Relaxed surfaces of Re5NC (P-3m1)

Miller indices refer to the conventional cell with roughly a = 2.8 Å, c = 24.0 Å. A slab's termination, or an adsorbate's site, needn't be the most stable one. Unless it was free, the lattice is the bulk crystal's, which may come from another functional.

A (0001) slab with N2Re4 beyond the crystal's formula (C2N4Re14), relaxed in r2SCAN:
20
Lattice="2.8345 0 0 -1.4172 2.4547 0 0 0 47.8485" pbc="T T F"
N 1.417 0.818 7.524
Re 0 1.636 8.592
Re 1.417 0.818 10.81
Re 0 1.636 13.016
Re 1.417 0.818 15.145
N 0 1.636 16.546
Re 1.417 0.818 17.967
Re 0 1.636 20.062
C 1.417 0.818 21.471
Re 0 1.636 22.85
Re 1.417 0.818 24.998
C 0 1.636 26.377
Re 1.417 0.818 27.786
Re 0 1.636 29.882
N 1.417 0.818 31.302
Re 0 1.636 32.704
Re 1.417 0.818 34.833
Re 0 1.636 37.039
Re 1.417 0.818 39.256
N 0 1.636 40.325

A (0001) slab with CNRe beyond the crystal's formula (C4N4Re16), relaxed in r2SCAN:
24
Lattice="2.8345 0 0 -1.4172 2.4547 0 0 0 53.2857" pbc="T T F"
N 0 1.636 7.455
Re 1.417 0.818 8.568
Re 0 1.636 10.761
C 1.417 0.818 12.163
Re 0 1.636 13.567
Re 1.417 0.818 15.713
C 0 1.636 17.075
Re 1.417 0.818 18.504
Re 0 1.636 20.586
N 1.417 0.818 22.002
Re 0 1.636 23.408
Re 1.417 0.818 25.498
Re 0 1.636 27.788
Re 1.417 0.818 29.878
N 0 1.636 31.284
Re 1.417 0.818 32.7
Re 0 1.636 34.781
C 1.417 0.818 36.21
Re 0 1.636 37.573
Re 1.417 0.818 39.718
C 0 1.636 41.123
Re 1.417 0.818 42.525
Re 0 1.636 44.718
N 1.417 0.818 45.831

A (0001) slab with N2Re8 beyond the crystal's formula (C4N6Re28), relaxed in r2SCAN:
38
Lattice="2.8345 0 0 0 4.9094 0 0 0 47.8485" pbc="T T F"
N 1.417 0.665 7.627
Re 0 1.65 8.604
Re 1.417 4.001 8.718
Re 1.417 0.812 10.753
Re 0 3.325 10.821
Re 0 1.642 13.049
Re 1.417 4.089 13.04
Re 1.417 0.823 15.14
Re 0 3.274 15.151
N 0 1.641 16.556
N 1.417 4.094 16.55
Re 1.417 0.821 17.965
Re 0 3.275 17.97
Re 0 1.638 20.059
Re 1.417 4.092 20.059
C 1.417 0.819 21.474
C 0 3.273 21.476
Re 0 1.637 22.846
Re 1.417 4.091 22.847
Re 1.417 0.818 25.001
Re 0 3.272 25.002
C 0 1.636 26.372
C 1.417 4.09 26.375
Re 1.417 0.817 27.79
Re 0 3.271 27.79
Re 0 1.634 29.878
Re 1.417 4.089 29.884
N 1.417 0.815 31.298
N 0 3.269 31.292
Re 0 1.635 32.698
Re 1.417 4.086 32.708
Re 1.417 0.821 34.809
Re 0 3.268 34.799
Re 0 1.585 37.027
Re 1.417 4.097 37.095
Re 1.417 0.908 39.13
Re 0 3.259 39.245
N 1.417 4.244 40.221

A (0001) slab with C2Re2 beyond the crystal's formula (C8N6Re32), relaxed in r2SCAN:
46
Lattice="2.8345 0 0 0 4.9094 0 0 0 53.2857" pbc="T T F"
N 1.417 4.195 7.566
Re 0 3.254 8.596
Re 1.417 0.853 8.674
Re 1.417 4.104 10.744
Re 0 1.628 10.777
C 0 3.27 12.148
C 1.417 0.814 12.187
Re 1.417 4.09 13.549
Re 0 1.635 13.568
Re 1.417 0.813 15.707
Re 0 3.274 15.709
C 0 1.635 17.081
C 1.417 4.089 17.073
Re 1.417 0.816 18.499
Re 0 3.272 18.499
Re 0 1.637 20.588
Re 1.417 4.091 20.586
N 1.417 0.819 21.999
N 0 3.274 22.002
Re 0 1.637 23.409
Re 1.417 4.091 23.408
Re 1.417 0.817 25.498
Re 0 3.272 25.499
Re 0 1.638 27.787
Re 1.417 4.092 27.788
Re 1.417 0.818 29.878
Re 0 3.272 29.877
N 0 1.636 31.284
N 1.417 4.091 31.287
Re 1.417 0.819 32.7
Re 0 3.273 32.698
Re 0 1.637 34.787
Re 1.417 4.093 34.787
C 1.417 0.82 36.213
C 0 3.274 36.205
Re 0 1.635 37.577
Re 1.417 4.096 37.579
Re 1.417 0.819 39.737
Re 0 3.275 39.718
C 0 1.639 41.137
C 1.417 4.096 41.099
Re 1.417 0.805 42.542
Re 0 3.282 42.508
Re 1.417 4.057 44.612
Re 0 1.655 44.69
N 1.417 0.715 45.719
